Relaxed surfaces of NiPt3Zn4 (I4/mmm)

Miller indices refer to the conventional cell with roughly a = 5.7 Å, c = 6.8 Å. A slab's termination, or an adsorbate's site, needn't be the most stable one. Unless it was free, the lattice is the bulk crystal's, which may come from another functional.

A (101) slab (3 Ni, 9 Pt and 12 Zn atoms), relaxed in r2SCAN with the first 8 atoms held:
24
Lattice="5.263 0 0 2.2622 4.752 0 0 0 25.1146" pbc="T T F"
Ni 3.001 1.895 11.468
Zn 5.632 1.895 11.468
Zn 4.132 4.271 11.468
Pt 6.763 4.271 11.468
Pt 0.739 0.466 13.647
Zn 3.37 0.466 13.647
Zn 1.87 2.842 13.647
Pt 4.501 2.842 13.647
Zn 6.287 2.294 7.004
Zn 4.774 4.69 7.004
Pt 3.636 2.296 7.189
Ni 7.403 4.675 7.324
Pt 1.487 0.939 9.296
Zn 4.106 0.965 9.337
Zn 2.636 3.292 9.337
Pt 5.285 3.338 9.26
Pt 2.229 1.408 15.837
Zn 4.879 1.438 15.806
Zn 3.395 3.788 15.806
Ni 6.007 3.793 15.812
Pt 0.022 0.014 17.889
Pt 3.828 2.417 17.932
Zn 2.685 0.009 18.086
Zn 1.162 2.42 18.086

A (110) slab (3 Ni, 9 Pt and 12 Zn atoms), relaxed in r2SCAN with the first 8 atoms held:
24
Lattice="5.263 0 0 -0.7386 5.2109 0 0 0 24.1552" pbc="T T F"
Pt 0 0 11.084
Zn 2.632 0 11.084
Zn -0.369 2.605 11.084
Ni 2.262 2.605 11.084
Zn 1.131 1.303 13.071
Pt 3.763 1.303 13.071
Pt 0.762 3.908 13.071
Zn 3.393 3.908 13.071
Zn 2.632 0 7.046
Zn -0.369 2.605 7.046
Pt 2.262 2.605 7.152
Ni 0 0 7.37
Zn 1.163 1.34 9.13
Pt 3.779 1.288 9.091
Pt 0.745 3.923 9.091
Zn 3.361 3.871 9.13
Ni 0 0 15.019
Zn 2.632 0 15.033
Zn -0.369 2.605 15.033
Pt 2.262 2.605 15.092
Pt 3.882 1.199 16.917
Pt 0.642 4.012 16.917
Zn 1.18 1.36 17.138
Zn 3.344 3.851 17.138

A (112) slab (4 Ni, 12 Pt and 16 Zn atoms), relaxed in r2SCAN:
32
Lattice="5.263 0 0 0 7.9482 0 0 0 24.6418" pbc="T T F"
Zn 4.013 2.08 7.236
Pt 1.396 2.07 7.425
Zn 0.216 4.069 8.331
Zn 0.299 7.881 8.383
Pt 2.935 0.019 8.479
Ni 2.913 3.893 8.631
Zn 1.784 5.947 9.537
Pt 4.413 5.94 9.641
Pt 4.538 1.957 9.804
Zn 1.874 1.932 9.866
Pt 0.753 3.989 10.989
Ni 0.727 7.914 11.015
Zn 3.372 7.943 11.039
Zn 3.388 3.962 11.076
Pt 2.22 5.975 12.239
Zn 4.842 5.963 12.266
Pt 2.258 2.001 12.403
Zn 4.899 1.989 12.376
Ni 3.751 3.94 13.626
Zn 1.106 3.969 13.603
Zn 1.09 7.936 13.566
Pt 3.725 0.015 13.653
Zn 2.604 5.906 14.775
Pt 5.203 5.932 14.838
Pt 0.065 1.966 15.001
Zn 2.694 1.973 15.104
Ni 1.565 7.867 16.011
Pt 1.543 3.993 16.163
Zn 4.262 0.095 16.31
Zn 4.179 3.907 16.258
Pt 3.082 6.044 17.217
Zn 0.465 6.054 17.406

A (213) slab (7 Ni, 21 Pt and 28 Zn atoms), relaxed in r2SCAN with the first 20 atoms held:
56
Lattice="5.263 0 0 -2.2622 12.2037 0 0 0 26.0985" pbc="T T F"
Zn 1.108 5.551 11.352
Ni 3.739 5.551 11.352
Pt -0.023 11.653 11.352
Zn 2.608 11.653 11.352
Zn 1.108 1.669 12.201
Pt 3.739 1.669 12.201
Pt -0.023 7.771 12.201
Zn 2.608 7.771 12.201
Pt -0.023 3.888 13.049
Zn 2.608 3.888 13.049
Zn -1.154 9.99 13.049
Ni 1.477 9.99 13.049
Zn 2.608 0.006 13.898
Pt 5.24 0.006 13.898
Pt 1.477 6.108 13.898
Zn 4.109 6.108 13.898
Ni 1.477 2.225 14.746
Zn 4.109 2.225 14.746
Zn 0.346 8.327 14.746
Pt 2.978 8.327 14.746
Zn 0.225 0.666 7.226
Pt 2.805 0.69 7.348
Zn 1.738 2.895 7.888
Zn 3.273 8.882 8.028
Pt 4.415 2.83 8.09
Ni 0.673 8.941 8.33
Zn 3.303 5.069 8.735
Zn -0.499 11.065 8.704
Pt 2.176 11.086 8.751
Pt 0.659 5.01 8.87
Zn -0.482 7.17 9.583
Pt 2.182 7.192 9.624
Ni 0.764 1.103 9.69
Zn 3.384 1.1 9.72
Pt 2.259 3.326 10.502
Zn -0.386 3.351 10.536
Pt -1.497 9.432 10.51
Zn 1.147 9.462 10.609
Zn 1.807 10.54 15.53
Zn 0.329 4.387 15.558
Pt 2.955 4.413 15.593
Pt -0.83 10.561 15.619
Zn 0.317 0.622 16.35
Pt 2.933 0.602 16.406
Ni -0.698 6.706 16.422
Zn 2 6.715 16.529
Pt 0.824 8.857 17.224
Pt 4.467 2.782 17.413
Zn 3.461 8.793 17.393
Zn 1.869 2.81 17.453
Pt 0.739 5.066 17.919
Ni 2.351 11.017 17.876
Zn 3.427 5.1 18.073
Zn -0.247 10.918 18.218
Pt 0.826 0.848 18.757
Zn 3.503 0.855 18.929
